Relaxed structures from a DFT study of interstitial H near the interface of HfO2/SiO2 on Si(001)

They can include metastable forms and reference structures, such as a clean host or a free molecule. Learned potentials proposed many of the starting structures, and made any amorphous part.

A periodic cell (H5Hf33O130Si122, charge -1), relaxed in r2SCAN:
290
Lattice="10.8885 0 0 0 10.8885 0 1.0762 -0.3654 37.9438" pbc="T T T"
O 2.862 2.727 0.113
O 8.325 8.109 0.165
Si 4.042 3.851 0.277
Si 9.47 9.264 0.252
Si 1.602 1.731 0.409
Si 2.013 7.045 0.367
Si 4.111 9.382 0.408
Si 7.209 6.97 0.485
Si 7.519 1.794 0.56
Si 9.19 3.574 0.595
Si 0.249 8.142 1.531
Si 2.834 0.047 1.603
Si 5.681 2.776 1.643
Si 8.492 0.015 1.706
Si 3.036 5.459 1.711
Si 5.641 8.192 1.734
Si 0.111 2.762 1.845
Si 8.316 5.383 1.784
Si 4.278 1.375 2.969
Si 9.79 6.791 2.99
Si 1.537 9.526 2.989
Si 7.041 9.569 3.042
Si 6.933 4.101 3.148
Si 1.569 4.154 3.067
Si 4.35 6.8 3.122
Si 9.792 1.291 3.186
Si 5.635 0.024 4.38
Si 2.936 2.733 4.374
Si 8.354 2.704 4.433
Si 0.22 5.488 4.436
Si 2.918 8.186 4.381
Si 8.411 8.162 4.366
Si 5.653 5.462 4.53
Si 0.265 10.829 4.486
Si 1.616 1.36 5.785
Si 6.987 1.362 5.779
Si 4.258 4.077 5.802
Si 9.738 4.087 5.772
Si 1.573 6.843 5.781
Si 7.065 6.831 5.804
Si 4.29 9.539 5.762
Si 9.743 9.494 5.794
Si 8.367 -0.005 7.111
Si 0.218 2.716 7.123
Si 5.641 2.724 7.143
Si 2.913 5.468 7.134
Si 5.667 8.189 7.137
Si 2.958 0.01 7.169
Si 8.4 5.446 7.168
Si 0.213 8.157 7.169
Si 4.321 1.375 8.536
Si 9.722 1.357 8.479
Si 1.559 4.103 8.482
Si 7.002 4.08 8.505
Si 4.292 6.814 8.492
Si 9.749 6.805 8.546
Si 1.573 9.524 8.516
Si 7.029 9.552 8.503
Si 11.056 -0.019 9.844
Si 2.944 2.776 9.839
Si 5.699 0.017 9.888
Si 8.356 2.703 9.86
Si 5.644 5.448 9.861
Si 11.107 5.428 9.883
Si 2.956 8.172 9.877
Si 8.375 8.193 9.878
Si 1.577 1.361 11.097
Si 9.698 4.074 11.208
Si 1.588 6.794 11.227
Si 6.989 6.829 11.209
Si 4.345 9.544 11.228
Si 7.053 1.345 11.305
Si 4.309 4.101 11.267
Si 9.729 9.521 11.289
Si 2.908 0.029 12.461
Si 11.071 2.641 12.458
Si 5.672 2.726 12.635
Si 2.969 5.502 12.628
Si 8.347 5.487 12.552
Si 5.678 8.178 12.638
Si 11.179 8.198 12.59
Si 8.364 -0.045 12.737
Si 1.522 4.03 13.746
Si 1.443 9.785 13.848
Si 4.274 1.316 13.905
Si 9.741 6.85 13.9
Si 9.784 1.363 13.979
Si 6.951 4.195 13.971
Si 4.199 6.979 14.069
Si 6.986 9.49 14.17
Si 2.657 2.512 15.091
Si 8.64 3.046 15.124
Si 10.901 5.201 15.059
Si 3.151 8.852 15.165
Si 5.047 10.4 15.222
Si 5.817 5.818 15.305
Si 8.246 7.854 15.455
O 1.713 1.331 15.705
O 9.776 4.131 15.668
O 7.062 6.773 15.776
Si 11.087 0.729 15.851
H 0.791 5.823 16.155
O 3.098 3.37 16.416
O 8.01 2.31 16.454
H 5.324 -0.062 16.628
O 11.177 10.183 16.646
O 5.144 5.386 16.731
O 2.502 8.64 16.706
H 10.495 1.576 16.924
O 8.928 8.095 16.954
Si 1.303 9.326 17.564
Si 2.586 3.402 17.946
Si 7.816 2.725 17.994
O 10.004 5.903 18.001
O 6.412 3.528 18.077
O 1.048 3.969 18.057
Si 5.279 4.673 18.155
Si 9.799 7.5 18.191
O 11.256 8.198 18.274
O 9.192 3.463 18.49
O 2.686 1.918 18.572
Si 10.478 4.476 18.616
O 3.781 4.263 18.665
O 1.986 10.246 18.726
O 7.504 1.44 18.907
O 5.901 5.637 19.314
Si 2.081 0.767 19.511
O 9.01 7.744 19.633
O 0.579 1.286 19.892
O 6.684 10.062 19.977
Si 7.548 0.542 20.228
O 10.712 4.713 20.199
O 9.137 0.249 20.469
Si 6.376 5.201 20.8
O 2.947 0.606 20.87
Si 10.405 1.037 21.052
O 7.824 4.549 21.077
Si 9.201 7.992 21.221
Hf 6.007 8.793 21.293
O 5.284 4.158 21.439
O 6.375 6.661 21.534
O 7.067 1.227 21.61
O 10.359 8.959 21.61
O 3.255 5.766 21.667
Hf 9.717 4.468 21.805
O 10.037 2.418 21.904
O 4.155 8.24 21.905
O 9.33 6.582 22.083
O 7.856 8.565 22.053
O 2.84 3.157 22.171
Si 3.889 4.371 22.189
O 1.553 7.704 22.154
O 11.072 0.291 22.334
Si 3.016 7.191 22.375
O 5.415 10.271 22.562
Hf 3.14 1.044 22.774
O 11.288 4.818 23.14
Hf 0.699 9.244 23.125
Hf 7.584 6.633 23.329
O 2.594 9.965 23.287
Hf 6.581 0.861 23.501
O 4.9 1.957 23.566
O 1.592 1.824 23.741
O 6.469 5.005 23.825
Hf 10.438 1.55 23.946
O 3.844 4.602 23.851
O 8.409 1.987 23.994
O 8.858 4.87 23.957
O 3.346 7.207 24.051
O 5.884 7.613 24.057
Hf 4.45 9.196 24.112
Hf 1.845 3.837 24.167
Hf 10.43 6.04 24.723
O 11.463 7.837 24.661
O 10.635 10.612 24.729
O 8.73 7.459 24.785
O 6.226 10.159 24.876
Hf 7.506 3.61 25.01
Hf 5.041 5.926 24.986
O 3.72 0.343 25.06
O 10.997 3.08 25.256
O 6.579 1.679 25.529
O 1.379 5.488 25.461
Hf 4.541 2.203 25.704
O 2.718 3.019 25.897
O 5.589 4.015 25.94
Hf 2.159 7.324 26.004
O 3.718 8.78 26.021
O 6.701 6.278 26.328
O 3.759 6.027 26.508
O 8.607 9.774 26.516
O 9.791 6.002 26.603
Hf 6.826 -0.233 26.737
O 1.458 0.781 26.847
Hf 8.301 7.59 26.776
Hf 10.526 10.426 26.782
O 7.997 3.761 26.905
O 1.284 9.127 26.865
Hf 3.026 10.481 26.896
O 9.926 1.457 27.031
Hf 0.941 2.721 27.149
O 4.692 0.906 27.348
O 6.49 8.834 27.549
Hf 6.511 4.92 27.892
O 9.976 7.951 28.014
O 1.946 6.91 28.066
O 7.265 1.141 28.18
O 10.391 3.918 28.197
O 2.239 3.799 28.315
Hf 8.878 2.5 28.373
O 4.903 3.685 28.468
Hf 3.382 5.478 28.491
O 8.027 6.175 28.548
Hf 9.959 5.86 28.742
O 5.225 6.402 28.845
O 2.778 9.725 28.862
O 10.622 10.339 28.868
Hf 0.837 8.517 28.971
Hf 5.596 1.884 29.198
O 0.924 1.873 29.345
O 7.3 3.472 29.401
Hf 5.762 8.343 29.379
O 5.409 10.501 29.662
O 3.724 1.515 29.89
O 11.07 6.942 30.106
Hf 2.356 2.978 30.195
O 9.278 1.883 30.267
O 2.9 5.121 30.377
O 7.378 8.215 30.358
Hf 3.603 10.372 30.518
Hf 10.899 0.495 30.579
O 9.539 4.667 30.735
O 4.405 8.482 30.884
O 0.924 9.366 30.879
O 5.85 2.504 31.233
Hf 7.928 3.248 31.39
O 1.942 0.861 31.599
O 1.055 3.691 31.652
Si 7.71 8.408 31.928
Si 10.576 4.507 31.955
O 3.504 3.387 32.062
O 7.07 4.931 32.066
Hf 11.165 7.872 32.134
O 9.172 7.845 32.184
O 9.881 0.095 32.27
O 2.394 7.216 32.251
O 7.463 9.954 32.305
Si 4.83 2.601 32.508
Hf 2.514 5.188 32.458
O 7.809 1.708 32.618
O 11.235 5.819 32.615
O 6.502 7.592 32.746
O 3.204 9.84 32.695
Si 8.408 0.249 32.917
O 4.255 1.117 32.872
O 4.724 5.948 32.936
Si 2.741 0.478 32.989
Hf 4.054 7.956 32.953
O 9.756 3.596 33.058
Si 6.374 5.94 33.086
O 5.44 3.314 33.841
O 11.188 8.724 33.921
O 1.918 0.779 34.308
O 2.439 5.204 34.416
O 8.26 0.068 34.538
O 7.183 5.837 34.498
Si 9.978 3.441 34.723
O 3.412 7.621 34.807
O 11.505 2.885 35.055
O 8.78 2.512 35.242
O 9.252 7.467 35.225
O 3.482 2.539 35.312
O 9.633 4.916 35.271
Si 1.952 1.957 35.439
Si 5.11 2.797 35.373
Si 2.439 6.456 35.439
Si 10.748 8.141 35.356
O 6.194 1.566 35.51
Si 8.48 6.062 35.468
Si 7.808 1.242 35.556
O 11.817 6.981 35.711
O 5.439 3.805 36.609
O 10.805 9.223 36.593
O 1.861 1.268 36.899
O 2.866 5.89 36.899
O 7.858 5.996 36.964
O 8.159 0.782 37.051
H 5.835 9.586 37.137
H 10.744 3.624 37.203
O 4.107 7.881 37.866

A periodic cell (H5Hf33O130Si122, net moment 1 μB), relaxed in r2SCAN:
290
Lattice="10.8885 0 0 0 10.8885 0 1.0762 -0.3654 37.9438" pbc="T T T"
O 2.848 2.736 0.136
O 8.308 8.119 0.186
Si 4.03 3.858 0.279
Si 9.457 9.271 0.252
Si 1.587 1.738 0.41
Si 1.996 7.048 0.367
Si 4.092 9.391 0.403
Si 7.194 6.974 0.484
Si 7.507 1.8 0.559
Si 9.175 3.582 0.593
Si 0.234 8.148 1.532
Si 2.818 0.055 1.603
Si 5.669 2.782 1.643
Si 8.479 0.022 1.704
Si 3.024 5.466 1.711
Si 5.622 8.199 1.726
Si 0.094 2.77 1.843
Si 8.301 5.388 1.786
Si 4.261 1.381 2.966
Si 9.774 6.798 2.988
Si 1.519 9.535 2.987
Si 7.021 9.576 3.032
Si 6.918 4.108 3.148
Si 1.552 4.163 3.06
Si 4.334 6.811 3.118
Si 9.775 1.3 3.184
Si 5.617 0.029 4.373
Si 2.917 2.742 4.366
Si 8.339 2.711 4.431
Si 0.204 5.494 4.431
Si 2.901 8.194 4.376
Si 8.388 8.169 4.356
Si 5.635 5.472 4.523
Si 0.246 10.841 4.483
Si 1.593 1.378 5.781
Si 6.967 1.368 5.77
Si 4.238 4.088 5.79
Si 9.722 4.095 5.768
Si 7.046 6.839 5.798
Si 1.554 6.853 5.773
Si 4.27 9.547 5.755
Si 9.714 9.506 5.779
Si 8.346 0.005 7.105
Si 5.622 2.735 7.125
Si 11.089 2.732 7.128
Si 2.896 5.477 7.125
Si 5.648 8.196 7.13
Si 11.066 8.165 7.145
Si 2.934 0.022 7.153
Si 8.379 5.45 7.159
Si 4.301 1.387 8.512
Si 9.698 1.368 8.474
Si 1.549 4.122 8.487
Si 6.986 4.078 8.494
Si 4.28 6.813 8.484
Si 9.727 6.814 8.531
Si 1.531 9.538 8.482
Si 7.011 9.555 8.497
Si 11.029 -0.013 9.833
Si 2.943 2.79 9.83
Si 2.906 8.178 9.824
Si 5.68 0.037 9.861
Si 8.33 2.705 9.862
Si 5.633 5.445 9.853
Si 11.081 5.45 9.88
Si 8.351 8.187 9.871
Si 1.538 1.399 11.067
Si 4.288 9.562 11.146
Si 9.665 4.101 11.197
Si 1.569 6.823 11.218
Si 6.972 6.828 11.215
Si 7.01 1.351 11.307
Si 4.308 4.104 11.273
Si 9.681 9.537 11.277
Si 2.933 0.1 12.395
Si 11.059 2.687 12.434
Si 5.533 8.14 12.518
Si 2.955 5.514 12.6
Si 8.324 5.482 12.582
Si 11.095 8.178 12.58
Si 8.324 -0.038 12.721
Si 5.666 2.733 12.671
Si 1.533 4.048 13.722
Si 1.65 9.614 13.748
Si 4.269 1.293 13.927
Si 9.796 1.352 13.914
Si 9.717 6.833 13.941
Si 7.012 4.132 14.036
Si 4.233 6.91 14.053
Si 7.326 9.914 14.713
Si 2.625 2.509 15.075
Si 10.943 5.205 15.075
Si 0.547 0.191 15.178
Si 8.739 2.991 15.195
Si 3.257 8.758 15.212
Si 5.863 5.79 15.31
Si 5.048 10.382 15.273
Si 8.274 7.877 15.518
O 1.56 1.394 15.631
H 7.932 -0.012 15.691
O 9.852 4.109 15.686
O 7.041 6.834 15.728
H 0.844 5.839 16.157
O 3.083 3.322 16.409
O 8.195 2.24 16.536
O 11.192 10.242 16.576
H 5.11 -0.018 16.685
O 5.151 5.422 16.73
O 2.477 8.643 16.683
O 8.939 8.035 17.014
Si 1.287 9.363 17.547
O 6.512 3.578 17.947
Si 7.89 2.733 18.043
Si 2.629 3.376 17.962
O 10.091 5.894 18.036
O 1.104 3.961 18.095
Si 5.341 4.673 18.141
Si 9.829 7.477 18.248
O 11.25 8.25 18.268
O 9.266 3.458 18.547
O 2.728 1.895 18.579
O 3.854 4.221 18.638
Si 10.549 4.474 18.686
O 1.983 10.27 18.693
O 7.474 1.5 18.977
O 5.951 5.61 19.314
Si 2.099 0.765 19.531
O 9.036 7.713 19.671
O 0.602 1.297 19.901
O 6.702 10.068 19.995
Si 7.565 0.545 20.265
O 10.776 4.726 20.257
O 9.164 0.263 20.443
Si 6.405 5.2 20.82
O 2.961 0.579 20.881
Si 10.423 1.041 21.063
O 7.853 4.544 21.08
Si 9.22 7.988 21.26
Hf 6.023 8.803 21.326
O 5.305 4.162 21.446
O 6.404 6.666 21.535
O 10.381 8.963 21.613
O 7.109 1.208 21.659
O 3.271 5.76 21.675
Hf 9.735 4.465 21.846
O 10.05 2.418 21.913
O 4.17 8.232 21.895
O 9.35 6.582 22.118
O 7.877 8.571 22.08
O 2.871 3.143 22.173
Si 3.907 4.367 22.201
O 1.569 7.702 22.16
O 11.082 0.288 22.342
Si 3.033 7.188 22.381
O 5.415 10.279 22.587
Hf 3.166 1.038 22.794
Hf 0.716 9.239 23.139
O 11.307 4.814 23.162
O 2.609 9.959 23.298
Hf 7.597 6.638 23.357
Hf 6.599 0.851 23.545
O 4.921 1.958 23.59
O 1.612 1.818 23.748
O 6.485 5.007 23.833
O 3.857 4.599 23.86
Hf 10.455 1.543 23.965
O 8.427 1.984 24.019
O 8.875 4.863 23.969
O 3.363 7.208 24.057
O 5.895 7.617 24.06
Hf 4.457 9.196 24.138
Hf 1.863 3.831 24.187
Hf 10.445 6.036 24.745
O 11.48 7.831 24.671
O 10.651 10.604 24.74
O 8.746 7.457 24.806
O 6.237 10.15 24.901
Hf 7.518 3.607 25.026
Hf 5.053 5.923 24.997
O 3.733 0.338 25.069
O 11.015 3.072 25.269
O 1.394 5.482 25.479
O 6.596 1.672 25.556
Hf 4.556 2.2 25.728
O 2.732 3.013 25.912
O 5.601 4.011 25.944
Hf 2.171 7.319 26.021
O 3.729 8.775 26.04
O 6.713 6.272 26.335
O 3.773 6.024 26.519
O 8.617 9.771 26.534
O 9.804 5.995 26.62
Hf 6.834 -0.243 26.767
Hf 8.31 7.587 26.798
Hf 10.535 10.423 26.797
O 1.468 0.777 26.857
O 8.008 3.758 26.919
O 1.293 9.121 26.877
Hf 3.033 10.476 26.913
O 9.935 1.454 27.043
Hf 0.949 2.715 27.167
O 4.702 0.895 27.363
O 6.505 8.819 27.566
Hf 6.52 4.916 27.903
O 9.984 7.945 28.031
O 1.957 6.905 28.08
O 7.276 1.133 28.202
O 10.4 3.913 28.212
O 2.249 3.791 28.329
Hf 8.887 2.495 28.388
O 4.913 3.673 28.467
Hf 3.39 5.47 28.503
O 8.034 6.172 28.559
Hf 9.966 5.853 28.76
O 5.234 6.391 28.857
O 2.782 9.722 28.875
O 10.629 10.334 28.88
Hf 0.845 8.512 28.984
Hf 5.604 1.88 29.212
O 0.93 1.866 29.354
O 7.306 3.468 29.412
Hf 5.769 8.332 29.395
O 5.415 10.489 29.67
O 3.733 1.509 29.904
O 11.08 6.936 30.121
Hf 2.36 2.97 30.209
O 9.285 1.881 30.283
O 2.909 5.114 30.389
O 7.384 8.205 30.373
Hf 3.611 10.366 30.529
Hf 10.904 0.489 30.592
O 9.541 4.667 30.745
O 4.408 8.474 30.897
O 0.928 9.362 30.892
O 5.854 2.502 31.245
Hf 7.932 3.245 31.402
O 1.947 0.859 31.61
O 1.057 3.689 31.661
Si 7.713 8.402 31.942
Si 10.579 4.506 31.964
O 3.504 3.38 32.077
O 7.072 4.928 32.076
Hf 11.166 7.868 32.142
O 9.174 7.84 32.203
O 9.883 0.089 32.282
O 2.396 7.213 32.263
O 7.464 9.95 32.316
Si 4.833 2.598 32.518
Hf 2.516 5.185 32.465
O 7.81 1.705 32.633
O 11.237 5.816 32.629
O 3.209 9.837 32.706
O 6.502 7.589 32.759
Si 8.41 0.244 32.925
O 4.26 1.115 32.89
O 4.723 5.943 32.947
Si 2.745 0.475 32.999
Hf 4.056 7.953 32.963
O 9.756 3.594 33.066
Si 6.373 5.936 33.093
O 5.44 3.315 33.851
O 11.192 8.722 33.932
O 1.919 0.778 34.317
O 2.434 5.198 34.427
O 8.26 0.065 34.549
O 7.181 5.832 34.507
Si 9.975 3.44 34.727
O 3.411 7.617 34.82
O 11.5 2.884 35.067
O 9.25 7.466 35.239
O 3.48 2.538 35.329
O 8.779 2.513 35.256
O 9.632 4.914 35.281
Si 1.948 1.958 35.441
Si 5.107 2.796 35.377
Si 2.435 6.454 35.443
Si 10.747 8.139 35.361
O 6.191 1.568 35.523
Si 8.478 6.059 35.47
Si 7.804 1.242 35.557
O 11.816 6.983 35.731
O 5.432 3.805 36.618
O 10.796 9.225 36.6
O 1.851 1.271 36.906
O 2.858 5.884 36.908
O 7.854 5.994 36.969
O 8.149 0.781 37.058
H 5.815 9.598 37.135
H 10.738 3.639 37.208
O 4.084 7.891 37.873

A periodic cell (H5Hf33O130Si122, charge +1), relaxed in r2SCAN:
290
Lattice="10.8885 0 0 0 10.8885 0 1.0762 -0.3654 37.9438" pbc="T T T"
O 2.85 2.742 0.115
O 8.313 8.123 0.17
Si 9.459 9.277 0.249
Si 4.033 3.863 0.271
Si 1.591 1.744 0.401
Si 2.001 7.057 0.366
Si 4.097 9.397 0.398
Si 7.199 6.98 0.478
Si 7.511 1.808 0.555
Si 9.178 3.589 0.586
Si 0.237 8.156 1.529
Si 2.821 0.061 1.596
Si 5.671 2.788 1.636
Si 8.481 0.029 1.7
Si 3.028 5.472 1.707
Si 5.628 8.205 1.722
Si 0.098 2.776 1.835
Si 8.305 5.395 1.78
Si 4.264 1.389 2.96
Si 9.778 6.806 2.983
Si 1.523 9.543 2.984
Si 7.027 9.584 3.03
Si 6.921 4.115 3.142
Si 1.555 4.17 3.055
Si 4.338 6.817 3.114
Si 9.779 1.308 3.178
Si 5.621 0.039 4.369
Si 2.921 2.75 4.361
Si 8.342 2.718 4.426
Si 0.207 5.502 4.427
Si 2.905 8.202 4.372
Si 8.396 8.178 4.354
Si 0.25 -0.039 4.479
Si 5.639 5.479 4.519
Si 1.598 1.386 5.776
Si 6.971 1.377 5.768
Si 4.241 4.095 5.787
Si 9.723 4.105 5.763
Si 7.049 6.85 5.792
Si 1.558 6.86 5.77
Si 9.724 9.512 5.781
Si 4.276 9.557 5.751
Si 2.941 0.032 7.149
Si 8.349 0.01 7.101
Si 0.203 2.742 7.12
Si 5.626 2.744 7.126
Si 2.899 5.484 7.121
Si 5.651 8.204 7.125
Si 8.382 5.464 7.153
Si 11.082 8.175 7.152
Si 4.301 1.397 8.515
Si 9.704 1.375 8.463
Si 1.548 4.131 8.481
Si 6.984 4.099 8.489
Si 4.281 6.823 8.479
Si 9.729 6.825 8.529
Si 1.558 9.543 8.491
Si 7.014 9.562 8.495
Si 11.042 -0.005 9.822
Si 8.334 2.72 9.839
Si 2.94 2.802 9.83
Si 2.937 8.191 9.848
Si 5.677 0.039 9.861
Si 5.631 5.464 9.855
Si 11.084 5.462 9.875
Si 8.351 8.194 9.874
Si 1.546 1.396 11.067
Si 9.667 4.103 11.182
Si 1.57 6.836 11.215
Si 6.965 6.837 11.222
Si 4.336 9.548 11.191
Si 7.012 1.373 11.277
Si 4.295 4.128 11.269
Si 9.692 9.553 11.264
Si 2.944 0.092 12.396
Si 11.047 2.681 12.423
Si 5.659 2.746 12.641
Si 2.944 5.538 12.616
Si 8.318 5.475 12.563
Si 5.657 8.203 12.641
Si 11.096 8.19 12.579
Si 8.314 -0.022 12.692
Si 1.508 4.057 13.722
Si 1.644 9.628 13.763
Si 4.268 1.321 13.909
Si 9.764 1.358 13.914
Si 9.714 6.825 13.922
Si 6.983 4.141 14.016
Si 4.218 6.955 14.069
Si 6.992 9.502 14.162
Si 2.613 2.512 15.043
Si 10.9 5.19 15.077
Si 0.525 0.221 15.158
Si 8.691 2.986 15.176
Si 5.09 10.435 15.245
Si 5.826 5.788 15.299
Si 3.261 8.833 15.256
Si 8.226 7.849 15.453
O 1.559 1.402 15.64
O 9.8 4.102 15.705
O 7.042 6.774 15.767
H 0.776 5.822 16.18
O 3.097 3.315 16.386
O 8.12 2.182 16.492
H 5.354 -0.002 16.644
O 11.124 10.292 16.569
O 5.101 5.43 16.721
O 2.49 8.801 16.758
O 8.902 8.06 16.956
Si 1.206 9.424 17.543
Si 2.608 3.416 17.909
O 6.436 3.547 17.909
Si 7.814 2.706 17.986
O 1.053 3.931 18.03
Si 5.303 4.679 18.119
O 10.047 5.915 18.117
Si 9.77 7.514 18.211
O 11.204 8.262 18.225
O 9.197 3.448 18.46
O 2.694 1.944 18.595
O 3.802 4.258 18.629
Si 10.484 4.445 18.624
O 1.734 10.364 18.783
O 7.418 1.504 18.974
O 5.946 5.592 19.294
Si 2.159 0.802 19.554
O 8.987 7.785 19.636
O 6.733 10.044 19.974
O 0.64 1.591 20.054
H 0.698 2.578 20.063
Si 7.581 0.525 20.231
O 10.788 4.441 20.217
O 9.228 0.315 20.309
Si 6.403 5.197 20.799
O 2.957 0.575 20.901
O 7.856 4.54 21.053
Si 10.326 1.075 21.168
Si 9.2 8.012 21.229
Hf 6.019 8.798 21.316
O 5.306 4.158 21.433
O 6.412 6.668 21.508
O 10.369 8.973 21.596
O 7.214 1.129 21.674
O 3.264 5.748 21.656
Hf 9.719 4.494 21.856
O 4.163 8.225 21.863
O 9.978 2.432 21.992
O 9.341 6.582 22.045
O 1.562 7.692 22.138
O 7.872 8.579 22.08
O 2.872 3.127 22.154
Si 3.905 4.357 22.188
O 11.051 0.288 22.345
Si 3.028 7.179 22.359
O 5.401 10.283 22.569
Hf 3.174 1.034 22.858
O 11.314 4.821 23.139
Hf 0.707 9.214 23.137
Hf 7.598 6.646 23.342
O 2.592 9.949 23.281
Hf 6.604 0.832 23.557
O 4.939 1.964 23.58
O 1.591 1.823 23.739
O 3.853 4.595 23.843
O 6.491 5.014 23.808
O 8.88 4.856 23.936
O 3.365 7.205 24.033
O 5.897 7.619 24.033
Hf 10.447 1.538 24.063
O 8.425 1.959 24.051
Hf 4.452 9.185 24.118
Hf 1.863 3.84 24.191
O 11.481 7.811 24.657
O 10.661 10.573 24.742
Hf 10.443 6.019 24.759
O 8.757 7.442 24.789
O 6.222 10.143 24.894
O 3.714 0.359 25.025
Hf 7.507 3.601 25.018
Hf 5.057 5.918 24.98
O 11.014 3.101 25.28
O 1.404 5.479 25.472
O 6.588 1.664 25.557
Hf 4.56 2.2 25.744
O 2.732 3.008 25.902
O 5.599 4.01 25.91
Hf 2.179 7.316 26.017
O 3.726 8.784 26.013
O 6.72 6.26 26.311
O 3.782 6.028 26.503
O 8.6 9.764 26.515
O 9.806 5.984 26.621
Hf 6.813 -0.257 26.774
O 1.456 0.77 26.828
Hf 8.308 7.584 26.795
Hf 10.518 10.396 26.81
O 8.01 3.754 26.898
O 1.292 9.111 26.864
Hf 3.016 10.471 26.905
O 9.923 1.442 26.992
Hf 0.96 2.71 27.19
O 4.699 0.863 27.34
O 6.503 8.797 27.554
Hf 6.527 4.912 27.896
O 9.986 7.955 28.009
O 1.975 6.909 28.071
O 7.278 1.121 28.192
O 10.399 3.903 28.202
O 2.262 3.79 28.321
Hf 8.888 2.478 28.373
O 4.928 3.647 28.424
Hf 3.398 5.47 28.5
O 8.034 6.179 28.544
Hf 9.964 5.843 28.766
O 5.245 6.374 28.846
O 2.776 9.733 28.857
O 10.63 10.337 28.873
Hf 0.848 8.507 28.982
Hf 5.614 1.874 29.216
O 0.942 1.863 29.325
O 7.321 3.468 29.393
Hf 5.775 8.322 29.396
O 5.424 10.483 29.652
O 3.741 1.509 29.885
O 11.085 6.931 30.101
Hf 2.367 2.968 30.21
O 9.299 1.881 30.261
O 2.925 5.105 30.377
O 7.393 8.202 30.364
Hf 3.618 10.364 30.519
Hf 10.913 0.49 30.592
O 9.55 4.676 30.726
O 4.403 8.469 30.875
O 0.928 9.361 30.881
O 5.858 2.512 31.228
Hf 7.942 3.251 31.398
O 1.953 0.866 31.591
O 1.058 3.69 31.645
Si 7.721 8.398 31.937
Si 10.583 4.511 31.953
O 3.506 3.376 32.068
O 7.072 4.93 32.06
O 9.182 7.833 32.188
Hf 11.174 7.871 32.151
O 9.888 0.093 32.269
O 2.403 7.213 32.252
O 7.474 9.947 32.304
Si 4.839 2.598 32.51
Hf 2.526 5.187 32.469
O 7.812 1.701 32.604
O 11.245 5.818 32.616
O 6.503 7.588 32.745
O 3.209 9.839 32.681
Si 8.413 0.244 32.918
O 4.27 1.108 32.859
O 4.724 5.944 32.934
Si 2.752 0.478 32.985
O 9.75 3.599 33.044
Hf 4.059 7.954 32.964
Si 6.376 5.935 33.086
O 5.447 3.315 33.839
O 11.192 8.731 33.925
O 1.924 0.781 34.299
O 2.439 5.204 34.42
O 8.261 0.071 34.537
O 7.185 5.832 34.494
Si 9.976 3.443 34.715
O 3.412 7.619 34.808
O 11.503 2.886 35.041
O 8.775 2.517 35.231
O 9.251 7.472 35.222
O 3.483 2.541 35.303
O 9.636 4.92 35.259
Si 1.951 1.961 35.429
Si 5.11 2.799 35.371
Si 2.435 6.458 35.443
Si 10.745 8.147 35.359
O 6.192 1.568 35.509
Si 8.482 6.064 35.464
Si 7.806 1.246 35.552
O 11.815 6.986 35.711
O 5.435 3.811 36.606
O 10.8 9.231 36.593
O 1.855 1.277 36.891
O 2.858 5.893 36.904
O 8.157 0.791 37.048
O 7.861 5.997 36.96
H 5.819 9.604 37.129
H 10.735 3.641 37.196
O 4.09 7.896 37.864
